Relaxed point defects in Sn2NaK3S6 (C2/m)

Each is one defect in a periodic cell, named by the atoms that it adds and removes. Nearby atoms may have rearranged, and its site needn't be the most stable one. Unless it was free, the lattice is the bulk crystal's, which may come from another functional.

Sn in place of one Na atom (K12Na3S24Sn9, charge +2, atomic moments summing to 0.7 μB), relaxed in r2SCAN+rVV10:
48
Lattice="5.6543 -5.8503 -7.2403 5.6543 5.8503 -7.2403 7.8545 -5.8503 7.2815" pbc="T T T"
K 10.119 -0.001 -10.862
K 13.525 -1.826 -10.836
S 14.592 -3.732 -8.672
S 11.193 -2.095 -8.669
S 7.805 -3.718 -8.632
S 7.997 -0.001 -8.623
S 7.803 3.717 -8.633
Na 9.039 -5.85 -7.218
Sn 5.654 -3.937 -7.242
Sn 12.408 -3.907 -7.221
Sn 9.092 -1.985 -7.22
Sn 9.09 1.984 -7.22
S 6.605 -5.851 -5.801
S 13.368 -5.85 -5.811
S 10.225 -3.73 -5.77
S 13.623 -2.094 -5.774
S 6.818 -2.028 -5.798
S 9.966 0 -5.844
S 6.816 2.029 -5.798
K 11.222 -5.851 -3.652
K 14.675 -7.681 -3.633
K 7.87 -4.024 -3.597
K 14.675 -4.019 -3.634
K 4.487 -1.831 -3.567
K 11.292 -1.826 -3.604
K 7.939 0 -3.551
K 4.487 1.83 -3.568
S 12.344 -7.878 -1.404
S 9.196 -5.85 -1.357
S 5.538 -3.757 -1.428
S 12.343 -3.823 -1.403
S 8.937 -2.119 -1.432
S 5.794 0 -1.391
S 12.557 0.001 -1.4
Sn 10.07 -7.835 0.019
Na 6.753 -5.85 0.019
Sn 13.508 -5.85 0.04
Sn 10.069 -3.865 0.019
Sn 6.753 -1.943 0.019
Sn 13.507 -1.913 0.04
Na 10.123 0 0.018
S 11.358 -9.567 1.431
S 11.165 -5.85 1.421
S 11.357 -2.133 1.431
S 7.968 -3.756 1.467
S 4.569 -2.12 1.47
K 5.637 -4.024 3.635
K 9.042 -5.849 3.66

One K vacancy (K26Na9S54Sn18, charge -1), relaxed in r2SCAN+rVV10:
107
Lattice="-2.2771 11.7005 7.2506 4.4773 -11.7005 7.2712 12.4088 5.8503 -7.2197" pbc="T T T"
K 14.637 0.029 -3.59
K 11.268 1.919 -3.592
K 8.05 4.102 -3.621
K 11.273 9.781 -3.598
S 5.784 -0.001 -1.374
S 12.551 0.002 -1.361
S 8.913 2.112 -1.398
S 5.553 3.737 -1.426
S 9.298 5.844 -1.38
S 8.923 9.574 -1.405
S 12.308 3.719 -1.333
S 12.308 7.968 -1.345
Sn 6.734 -1.964 0.029
Sn 13.519 -1.965 0.015
Na 3.325 0.004 0.035
Sn 6.754 1.963 0.026
Sn 3.38 3.888 0.004
Na 6.809 5.848 -0.004
Sn 10.156 7.791 0.047
Sn 6.778 9.741 0.028
Na 10.131 11.703 0.027
Sn 10.107 15.61 0.014
Na 10.134 -0.01 0.051
Sn 13.5 1.965 0.067
Sn 10.151 3.896 0.051
Na 13.509 5.848 0.067
S 14.712 -3.718 1.415
S 0.835 0.006 1.41
S 7.69 -0.008 1.437
S 14.468 -0.002 1.443
S 1.221 3.736 1.429
S 4.349 5.851 1.404
S 7.708 11.71 1.435
S 7.956 15.433 1.406
S 7.957 -3.742 1.468
S 4.566 -2.117 1.457
S 11.358 -2.142 1.488
S 4.582 2.114 1.457
S 11.333 2.093 1.515
S 7.969 3.732 1.477
S 11.095 5.844 1.491
S 7.98 7.96 1.476
S 4.607 9.588 1.456
S 11.333 9.602 1.502
S 11.34 13.827 1.465
K 12.537 -4.109 3.643
K 5.595 -4.029 3.649
K 5.586 -0.005 3.643
K 2.242 5.831 3.622
K 5.62 7.659 3.647
K 2.236 9.893 3.633
K 9.023 -5.847 3.658
K 9.014 -1.823 3.651
K 2.073 -1.744 3.659
K 12.382 -0.03 3.672
K 2.083 1.747 3.651
K 8.98 1.794 3.66
K 5.6 4.03 3.65
K 12.376 4.027 3.666
K 8.981 5.847 3.662
K 12.366 7.675 3.664
K 8.979 9.917 3.657
K 5.615 11.72 3.659
S 6.642 -9.581 5.824
S 3.277 -7.944 5.785
S 3.252 -3.71 5.815
S 10.044 -3.733 5.844
S 6.652 -2.108 5.832
S 6.636 2.112 5.84
S 13.407 2.101 5.828
S 3.247 3.712 5.81
S 10 3.733 5.825
S 0.147 5.842 5.844
S 13.645 5.857 5.842
S 3.249 7.964 5.824
S 9.99 7.97 5.821
S -0.124 9.592 5.805
S 6.621 9.587 5.846
S 6.92 -5.842 5.864
S 3.522 -0.002 5.874
S 10.286 0.001 5.894
S 6.894 5.849 5.878
Sn 4.459 -9.747 7.25
Na 4.479 -5.848 7.252
Sn 7.876 -3.886 7.272
Sn 4.48 -1.963 7.268
Na 7.862 0.011 7.292
Sn 4.47 1.963 7.269
Sn 11.249 1.973 7.278
Sn 1.083 3.878 7.272
Sn 7.861 3.887 7.283
Na 4.469 5.839 7.257
Na 11.23 5.857 7.269
Sn 1.077 7.81 7.252
Sn 7.852 7.813 7.284
S 5.712 -3.737 8.705
S 2.342 -2.118 8.731
S 5.438 0.002 8.674
S 2.333 2.12 8.728
S 9.086 2.138 8.741
S 5.695 3.738 8.712
S 2.045 5.849 8.657
S 8.808 5.852 8.679
K 3.353 -4.065 10.894
K 3.351 0.006 10.891
K 6.734 1.821 10.902
K 3.351 4.057 10.891
